Relaxed structures: Re4CrSi3

In Re4CrSi3, a fraction x of the Cr atoms was replaced by Fe. Every composition used one cell of 16 atoms with 2 of these sites, and the atoms and the lattice relaxed.

Re8CrFeSi6 (I-42m), spin-polarized, relaxed in PBEsol (VASP):
{"group": "I-42m", "cell": {"a": 9.355, "c": 4.761}, "sites": [["Cr", "2a", 0, 0, 0], ["Fe", "2b", 0, 0, 0.5], ["Re", "16j", 0.0746, 0.2736, 0.7483], ["Si", "4c", 0, 0.5, 0], ["Si", "8i", 0.1632, 0.1632, 0.257]]}

Re4FeSi3 (I4/mcm), spin-polarized, relaxed in PBEsol (VASP):
{"group": "I4/mcm", "cell": {"a": 9.354, "c": 4.731}, "sites": [["Fe", "4b", 0, 0.5, 0.25], ["Re", "16k", 0.0765, 0.2263, 0], ["Si", "4a", 0, 0, 0.25], ["Si", "8h", 0.1603, 0.3397, 0.5]]}
